Relaxed surfaces of Zr2CuSb3 (P-4m2)

Miller indices refer to the conventional cell with roughly a = 3.9 Å, c = 8.6 Å. A slab's termination, or an adsorbate's site, needn't be the most stable one. Unless it was free, the lattice is the bulk crystal's, which may come from another functional.

A (111) slab (5 Cu, 15 Sb and 10 Zr atoms), relaxed in PBEsol with the first 12 atoms held:
30
Lattice="5.4806 0 0 2.7403 8.9788 0 0 0 27.7436" pbc="T T F"
Zr 1.37 0.044 12.415
Sb 4.11 0.993 12.719
Sb 2.74 6.47 13.035
Cu 5.481 6.47 13.035
Sb 1.37 2.968 13.352
Zr 4.11 3.917 13.656
Zr 6.851 8.187 15.025
Sb 1.37 0.157 15.329
Cu 2.74 5.633 15.645
Sb 5.481 5.633 15.645
Sb 4.11 2.131 15.961
Zr 1.37 3.08 16.266
Sb 4.261 2.853 7.947
Cu 5.828 7.883 7.949
Sb 7.008 5.376 7.979
Sb 3.016 8.244 7.95
Zr 4.255 5.644 8.518
Zr 4.18 0.805 9.851
Sb 1.429 1.912 10.041
Cu 2.732 7.219 10.348
Sb 5.49 7.316 10.556
Sb 4.148 3.871 10.735
Zr 6.877 4.772 10.997
Cu 3.924 4.408 17.205
Zr 4.136 7.418 17.649
Sb 6.874 8.268 18.118
Zr 6.884 5.331 18.295
Zr 4.14 2.3 18.772
Sb 1.397 2.042 19.076
Sb 4.154 5.206 19.588

A (313) slab (10 Cu, 30 Sb and 20 Zr atoms), relaxed in PBEsol with the first 22 atoms held:
60
Lattice="9.3876 0 0 -1.5998 12.1501 0 0 0 27.0773" pbc="T T F"
Zr 8.23 4.174 11.61
Sb 1.638 8.25 11.696
Sb -1.05 10.368 12.003
Zr 3.346 2.295 12.09
Sb 5.388 4.418 12.413
Cu 4.588 10.493 12.413
Zr 8.23 0.466 12.736
Sb 1.638 4.542 12.822
Sb 8.338 6.66 13.129
Zr 1.746 10.737 13.216
Sb 5.388 0.709 13.539
Cu 4.588 6.785 13.539
Sb 1.638 0.834 13.948
Zr 6.63 8.908 13.861
Sb 8.338 2.952 14.255
Zr 1.746 7.028 14.342
Cu 4.588 3.076 14.664
Sb 3.788 9.151 14.664
Zr 6.63 5.199 14.987
Sb 0.039 9.276 15.074
Sb 6.738 11.394 15.381
Zr 1.746 3.32 15.468
Sb 2.517 0.865 7.597
Sb 5.704 11.4 8.509
Sb 7.457 3.71 8.683
Zr 5.16 1.263 8.813
Zr 1.277 3.231 8.777
Sb 0.858 9.373 8.786
Sb 4.076 3.783 9.368
Zr -0.908 11.635 9.387
Sb 0.529 5.807 9.548
Cu 7.827 1.435 9.77
Zr 3.541 9.695 9.979
Cu 6.116 5.47 10.068
Zr 8.266 7.901 10.526
Sb 1.977 11.937 10.606
Cu 6.181 10.212 10.687
Zr 3.218 5.927 10.968
Sb 0.624 1.872 11.052
Sb 5.445 7.77 11.167
Cu 6.088 2.134 11.272
Sb 3.799 5.494 15.685
Cu 3.03 11.551 15.803
Zr 6.722 1.596 16.144
Sb 0.001 5.588 16.12
Sb 6.776 7.761 16.509
Zr 0.188 11.72 16.616
Sb 3.861 1.781 16.836
Cu 2.935 7.835 16.954
Zr 4.982 9.925 17.16
Sb 0.084 1.751 17.509
Zr 0.238 8.006 17.718
Sb 6.428 4.032 17.755
Cu 3.002 4.112 17.882
Sb 2.303 10.204 18.02
Zr 4.92 6.367 18.219
Sb 7.653 10.069 18.327
Zr 0.096 4.401 18.623
Sb 2.237 6.214 19.192
Sb 7.584 6.383 19.414

A (110) slab (10 Cu, 30 Sb and 20 Zr atoms), relaxed in PBEsol with the first 16 atoms held:
60
Lattice="8.5504 0 0 0 10.9612 0 0 0 28.7015" pbc="T T F"
Cu 0 0 12.981
Sb 0 2.74 12.981
Cu 0 5.481 12.981
Sb 0 8.221 12.981
Sb 3.239 1.37 14.351
Zr 6.308 1.37 14.351
Zr 2.242 4.11 14.351
Sb 5.312 4.11 14.351
Sb 3.239 6.851 14.351
Zr 6.308 6.851 14.351
Zr 2.242 9.591 14.351
Sb 5.312 9.591 14.351
Sb 0 0 15.721
Cu 0 2.74 15.721
Sb 0 5.481 15.721
Cu 0 8.221 15.721
Sb 0.194 7.768 7.577
Sb 6.286 3.9 8.406
Sb 2.693 1.5 8.528
Sb 5.1 9.373 8.59
Sb 3.078 6.881 8.658
Cu 7.548 9.656 8.675
Zr 6.348 6.758 8.934
Zr 2.046 9.621 8.95
Zr 5.675 1.218 9.055
Zr 3.487 4.136 9.082
Cu 8.377 2.816 9.858
Sb 8.415 0.28 10.318
Cu 8.537 8.083 10.274
Sb 0.156 5.384 10.365
Zr 2.216 1.46 11.528
Zr 6.358 4.044 11.528
Zr 6.245 9.522 11.504
Sb 5.416 6.782 11.597
Zr 2.319 6.907 11.572
Sb 3.119 9.665 11.6
Sb 5.243 1.326 11.741
Sb 3.324 4.146 11.773
Sb 5.237 6.876 16.934
Sb 3.311 4.057 16.956
Sb 5.406 1.435 17.092
Sb 3.109 9.515 17.107
Zr 6.233 9.641 17.102
Zr 2.3 1.288 17.224
Zr 6.332 4.19 17.193
Zr 2.196 6.783 17.151
Sb 0.127 3.008 18.364
Sb 8.363 8.1 18.385
Cu 8.547 10.79 18.425
Cu 0.186 5.54 18.827
Zr 2.899 3.931 19.64
Zr 5.115 6.874 19.622
Zr 6.49 1.393 19.739
Zr 2.189 9.474 19.774
Cu 0.984 1.419 20.005
Sb 5.459 9.627 20.018
Sb 3.433 1.127 20.152
Sb 5.86 4.223 20.189
Sb 2.296 6.617 20.256
Sb 8.347 10.5 21.125

A (114) slab (7 Cu, 21 Sb and 14 Zr atoms), relaxed in PBEsol:
42
Lattice="5.4806 0 0 0 13.9017 0 0 0 28.5344" pbc="T T F"
Sb 1.352 2.885 7.771
Zr 4.126 2.621 8.48
Sb 4.091 13.831 9.145
Cu 0.208 4.983 9.216
Sb 2.998 5.201 9.315
Zr 1.355 0.705 9.923
Zr 4.285 7.595 10.347
Sb 1.507 8.391 10.527
Cu 2.694 3.099 10.904
Sb 5.457 3.031 11.077
Sb 1.298 11.951 11.079
Zr 4.03 12.427 11.633
Zr 1.353 5.609 11.76
Sb 3.996 9.641 12.452
Cu 5.47 0.836 12.569
Sb 2.701 0.952 12.63
Sb 4.089 6.077 12.659
Zr 1.254 10.176 13.293
Zr 4.07 3.352 13.633
Sb 1.33 7.402 14.248
Sb 1.33 4.054 14.287
Cu 2.614 12.679 14.267
Sb 5.363 12.679 14.267
Zr 4.07 8.104 14.902
Zr 1.254 1.279 15.242
Sb 4.089 5.379 15.875
Sb 2.701 10.504 15.905
Cu 5.47 10.62 15.965
Sb 3.996 1.815 16.082
Zr 1.353 5.846 16.774
Zr 4.03 12.931 16.902
Sb 5.457 8.425 17.457
Sb 1.298 13.407 17.456
Cu 2.694 8.357 17.631
Sb 1.507 3.065 18.007
Zr 4.285 3.861 18.188
Zr 1.355 10.751 18.611
Sb 2.998 6.255 19.219
Cu 0.208 6.473 19.318
Sb 4.091 11.527 19.389
Zr 4.126 8.835 20.055
Sb 1.352 8.57 20.763

A (212) slab (7 Cu, 21 Sb and 14 Zr atoms), relaxed in PBEsol with the first 16 atoms held:
42
Lattice="8.6656 0 0 1.7331 9.2263 0 0 0 26.2189" pbc="T T F"
Zr 5.199 0.201 11.141
Cu 3.466 2.604 11.102
Sb 6.066 2.93 11.905
Zr 4.333 5.333 11.866
Sb 6.932 6.583 12.294
Sb 9.532 8.829 12.318
Zr 1.733 0.852 12.747
Cu 8.666 3.256 12.708
Sb 2.6 3.581 13.511
Zr 9.532 5.985 13.472
Sb 4.333 0.254 13.925
Sb 3.466 7.234 13.9
Cu 5.199 3.907 14.314
Zr 6.932 1.503 14.353
Sb 7.799 4.232 15.117
Zr 6.066 6.636 15.078
Sb 2.568 6.688 7.477
Sb 4.914 0.857 8.142
Zr 5.182 7.244 8.465
Zr 2.578 4.121 8.81
Sb 7.974 7.489 8.865
Sb 5.308 4.389 8.983
Cu 2.751 1.017 9.412
Cu 6.764 2.079 9.461
Zr 1.803 8.7 9.555
Sb 0.644 2.282 10.137
Zr 7.751 4.763 10.312
Sb 1.696 5.92 10.74
Sb 4.298 8.118 10.902
Sb 8.674 7.948 15.415
Sb 0.906 0.913 15.506
Zr 3.548 2.052 15.962
Cu 1.777 4.566 15.952
Sb 4.338 4.824 16.655
Zr 2.5 7.268 16.703
Sb 6.171 1.844 17.248
Sb 5.075 8.504 17.303
Zr 8.791 2.847 17.442
Cu 6.899 5.202 17.417
Zr 7.793 7.946 18.05
Sb 9.314 5.512 18.344
Sb 8.395 0.221 18.64

A (113) slab (6 Cu, 18 Sb and 12 Zr atoms), relaxed in PBEsol:
36
Lattice="5.4806 0 0 2.7403 11.8614 0 0 0 27.3907" pbc="T T F"
Sb 1.33 3.658 7.645
Zr 4.108 3.484 8.409
Cu 5.672 5.955 8.802
Sb 2.986 6.146 8.897
Sb 6.967 9.386 9.445
Sb 4.093 0.917 9.49
Zr 4.258 8.679 9.607
Zr 1.354 1.841 10.094
Cu 2.689 4.285 10.758
Sb 5.437 4.263 10.915
Zr 6.814 6.895 11.242
Sb 4.021 11.034 11.325
Sb 4.065 7.45 12.08
Zr 6.76 11.602 12.097
Sb 2.676 2.336 12.728
Cu 5.426 2.316 12.718
Zr 4.03 4.871 13.417
Sb 6.782 9.022 13.449
Sb 6.782 5.67 13.942
Zr 4.03 9.822 13.973
Cu 2.686 0.515 14.673
Sb 5.416 0.495 14.663
Zr 1.279 3.091 15.293
Sb 4.065 7.243 15.311
Sb 4.021 3.658 16.066
Zr 6.814 7.797 16.148
Sb 5.437 10.429 16.476
Cu 2.689 10.408 16.633
Zr 4.094 0.99 17.297
Zr 4.258 6.013 17.784
Sb 1.353 1.914 17.9
Sb 1.487 5.307 17.946
Sb 2.986 8.546 18.493
Cu 5.672 8.737 18.589
Zr 4.108 11.208 18.982
Sb 6.811 11.035 19.746

A (110) slab (10 Cu, 30 Sb and 20 Zr atoms), relaxed in PBEsol with the first 24 atoms held:
60
Lattice="8.5504 0 0 0 10.9612 0 0 0 27.3313" pbc="T T F"
Zr 2.242 1.37 11.61
Sb 5.312 1.37 11.61
Sb 3.239 4.11 11.61
Zr 6.308 4.11 11.61
Zr 2.242 6.851 11.61
Sb 5.312 6.851 11.61
Sb 3.239 9.591 11.61
Zr 6.308 9.591 11.61
Cu 0 0 12.981
Sb 0 2.74 12.981
Cu 0 5.481 12.981
Sb 0 8.221 12.981
Sb 3.239 1.37 14.351
Zr 6.308 1.37 14.351
Zr 2.242 4.11 14.351
Sb 5.312 4.11 14.351
Sb 3.239 6.851 14.351
Zr 6.308 6.851 14.351
Zr 2.242 9.591 14.351
Sb 5.312 9.591 14.351
Sb 0 0 15.721
Cu 0 2.74 15.721
Sb 0 5.481 15.721
Cu 0 8.221 15.721
Sb 8.208 8.725 7.396
Sb 8.531 2.807 7.636
Cu 0.303 0.242 7.737
Cu 0.908 6.863 8.522
Sb 2.752 1.296 8.573
Sb 5.541 4.182 8.649
Sb 3.387 6.774 8.766
Sb 5.424 9.692 8.754
Zr 2.317 4.087 8.95
Zr 6.329 1.446 8.964
Zr 6.402 6.95 8.959
Zr 2.217 9.463 8.974
Cu 0.066 2.732 10.226
Sb 0.004 5.394 10.335
Cu 8.518 8.303 10.252
Sb 8.521 0.025 10.366
Sb 5.321 1.391 17.003
Sb 3.229 4.092 17.002
Sb 5.345 6.87 17.004
Sb 3.246 9.578 16.992
Zr 2.239 1.343 17.134
Zr 2.246 6.828 17.125
Zr 6.267 4.133 17.193
Zr 6.269 9.619 17.207
Sb 0.017 8.274 18.347
Sb 8.537 2.761 18.368
Cu 0.268 5.426 18.559
Cu 0.253 10.928 18.598
Zr 4.761 6.606 19.649
Zr 2.501 9.367 19.643
Zr 4.822 1.122 19.667
Zr 2.477 3.888 19.653
Sb 5.369 3.892 20.19
Sb 5.388 9.357 20.202
Sb 2.043 1.103 20.315
Sb 1.987 6.587 20.317

A (225) slab (10 Cu, 30 Sb and 20 Zr atoms), relaxed in PBEsol:
60
Lattice="5.4806 0 0 2.7403 21.9127 0 0 0 26.5349" pbc="T T F"
Sb 1.307 3.991 7.567
Zr 4.084 3.942 8.325
Cu 5.659 6.387 8.504
Sb 2.95 6.627 8.539
Sb 6.799 14.108 8.657
Zr 4.267 9.163 9.008
Sb 1.488 10.016 9.117
Zr 4.101 14.152 9.365
Sb 4.066 1.471 9.599
Cu 5.681 16.563 9.584
Sb 2.964 16.802 9.643
Sb 7.013 19.991 9.887
Zr 4.3 19.323 10.143
Zr 1.325 2.43 10.195
Cu 2.683 4.958 10.597
Sb 4.004 11.636 10.622
Sb 5.431 4.937 10.76
Zr 1.335 7.588 10.865
Zr 6.749 12.462 11.201
Sb 4.068 8.273 11.631
Cu 2.63 15.059 11.625
Sb 3.992 21.786 11.722
Sb 5.387 15.058 11.832
Zr 6.819 17.679 11.957
Zr 3.979 0.579 12.272
Cu 5.429 3.223 12.73
Sb 2.667 3.221 12.771
Sb 1.299 9.968 12.843
Sb 4.061 18.445 12.76
Zr 4.034 5.824 13.168
Zr 4.034 10.768 13.367
Sb 1.299 6.623 13.692
Sb 2.667 13.371 13.764
Cu 5.429 13.369 13.804
Sb 6.801 20.059 13.775
Zr 3.979 16.013 14.263
Zr 4.078 20.825 14.578
Sb 5.387 1.534 14.703
Sb 6.733 16.718 14.813
Cu 2.63 1.533 14.91
Sb 4.068 8.318 14.904
Zr 1.269 4.13 15.334
Zr 1.335 9.003 15.67
Sb 5.431 11.654 15.775
Sb 4.004 4.956 15.913
Cu 2.683 11.634 15.938
Zr 6.806 14.161 16.34
Zr 7.04 19.181 16.391
Sb 4.273 18.513 16.648
Sb 4.066 15.121 16.936
Sb 5.705 21.702 16.892
Cu 0.201 0.029 16.951
Zr 4.101 2.44 17.17
Sb 1.488 6.576 17.418
Zr 4.267 7.428 17.527
Sb 1.319 2.484 17.878
Sb 2.95 9.964 17.996
Cu 5.659 10.205 18.031
Zr 4.084 12.65 18.21
Sb 6.787 12.6 18.968

A (216) slab (10 Cu, 30 Sb and 20 Zr atoms), relaxed in PBEsol with the first 24 atoms held:
60
Lattice="8.6656 0 0 -3.4662 13.4626 0 0 0 27.1579" pbc="T T F"
Zr 3.466 7.277 11.733
Cu -1.733 10.709 11.653
Sb 1.733 2.65 11.903
Sb 0.867 5.975 11.953
Zr 7.799 1.348 12.122
Sb 0.867 11.379 12.203
Zr 0 8.616 12.834
Cu 3.466 12.048 12.753
Sb 6.932 3.989 13.004
Sb 6.066 7.314 13.053
Zr 4.333 2.687 13.223
Sb -2.6 12.717 13.304
Zr 5.199 9.955 13.935
Cu 0 13.387 13.854
Sb 3.466 5.328 14.104
Sb 2.6 8.652 14.154
Zr 0.867 4.026 14.324
Sb 6.066 0.594 14.405
Cu 0 1.263 14.955
Zr 1.733 11.293 15.036
Sb 0 6.666 15.205
Sb -0.867 9.991 15.255
Zr 6.066 5.364 15.425
Sb 2.6 1.932 15.505
Sb 3.757 10.172 7.663
Zr 1.02 9.598 8.089
Sb 0.024 12.185 8.446
Sb -0.788 4.329 8.546
Cu 0.153 6.733 8.682
Sb 2.655 7.302 8.924
Zr -2.569 11.01 8.98
Cu 5.024 8.338 9.315
Sb 8.569 0.045 9.713
Zr 1.744 4.595 9.681
Zr 2.611 12.022 9.84
Sb -1.063 8.665 9.905
Zr 6.905 5.925 10.649
Cu 1.786 9.336 10.619
Sb 4.378 4.57 10.82
Zr -0.921 13.443 10.943
Sb 5.169 1.081 11.026
Sb 4.334 10.088 11.206
Cu 5.191 2.525 16.106
Sb 4.343 11.514 16.153
Zr -1.699 12.663 16.178
Sb 7.784 3.197 16.464
Sb 5.066 8.052 16.457
Zr 2.495 6.666 16.56
Zr 6.923 0.554 17.326
Cu 1.69 3.944 17.253
Sb 1.493 9.38 17.274
Sb 0.911 12.673 17.443
Zr -0.936 7.862 17.535
Sb 4.256 4.508 17.57
Zr 3.397 1.715 18.241
Cu 6.802 5.007 18.229
Sb 0.861 0.485 18.642
Sb 0.565 5.8 18.858
Zr -0.076 3.045 19.21
Sb 5.875 2.525 19.434

A (214) slab (8 Cu, 24 Sb and 16 Zr atoms), relaxed in PBEsol with the first 18 atoms held:
48
Lattice="8.6656 0 0 3.4662 11.0076 0 0 0 25.2283" pbc="T T F"
Sb 7.799 7.095 10.931
Sb 4.333 2.942 10.952
Zr 6.932 4.262 10.997
Zr 11.265 10.474 11.539
Sb 1.733 0.786 11.584
Cu 10.399 7.64 11.604
Sb 9.532 4.033 12.298
Zr 3.466 5.353 12.343
Sb 4.333 8.186 12.278
Zr 4.333 0.557 12.885
Sb 6.932 1.877 12.93
Cu 6.932 8.732 12.951
Sb 6.066 5.125 13.644
Sb 9.532 9.278 13.624
Zr 8.666 6.445 13.69
Zr 0.867 1.649 14.231
Sb 3.466 2.969 14.277
Cu 3.466 9.823 14.297
Sb 7.249 8.2 7.463
Sb 6.417 4.6 7.749
Zr 4.728 7.112 8.071
Sb 2.661 0.798 8.317
Zr 5.217 2.105 8.413
Cu 8.338 5.907 8.685
Sb 3.493 9.608 8.858
Zr 9.561 8.44 9.003
Cu 4.418 4.748 9.266
Sb 2.236 5.989 9.419
Sb 7.855 1.784 9.531
Zr 1.735 3.162 9.697
Zr 6.075 9.375 10.105
Sb 8.635 10.795 10.222
Cu 5.314 6.575 10.554
Sb 6.068 10.362 14.821
Sb 2.652 6.134 15.046
Zr 5.213 7.589 15.129
Zr 5.96 2.714 15.62
Cu 8.661 10.866 15.724
Sb 8.537 4.051 15.844
Sb 7.763 0.405 16.21
Sb 7.861 7.29 16.331
Zr 10.4 8.59 16.261
Zr 2.546 3.628 16.813
Cu 1.654 0.78 16.909
Sb 4.949 5.226 16.859
Zr 6.896 9.657 17.46
Sb 4.197 9.007 17.625
Sb 4.118 1.382 17.697

A (101) slab (4 Cu, 12 Sb and 8 Zr atoms), relaxed in PBEsol with the first 10 atoms held:
24
Lattice="3.8754 0 0 0 9.3876 0 0 0 28.2099" pbc="T T F"
Cu 0 6.188 11.458
Zr 0 3.346 12.297
Zr 1.938 8.23 12.383
Sb 1.938 5.388 13.223
Sb 1.938 1.638 13.65
Sb 0 8.338 14.559
Cu 0 4.588 14.987
Zr 0 1.746 15.827
Zr 1.938 6.63 15.913
Sb 1.938 3.788 16.752
Sb 0 2.443 7.304
Cu 0 8.288 8.708
Zr 1.938 0.793 8.828
Zr 0 4.871 8.857
Sb 1.938 6.948 9.598
Sb 1.938 3.345 10.213
Sb 0 0.525 11.008
Sb 1.938 0.035 17.223
Sb 0 6.768 18.159
Cu 0 2.989 18.568
Zr 0 0.199 19.418
Zr 1.938 4.981 19.384
Sb 1.938 2.299 20.287
Sb 1.938 7.627 20.567
